Relaxed crystal structures

Lu2S3 (Fddd), no spin, relaxed in r2SCAN:
{"group": "Fddd", "origin": 2, "cell": {"a": 10.817, "b": 7.734, "c": 22.982}, "sites": [["Lu", "16g", 0.125, 0.125, 0.0405], ["Lu", "16g", 0.125, 0.125, 0.3789], ["S", "16f", 0.125, 0.3625, 0.125], ["S", "32h", 0.12, 0.3858, 0.4552]]}
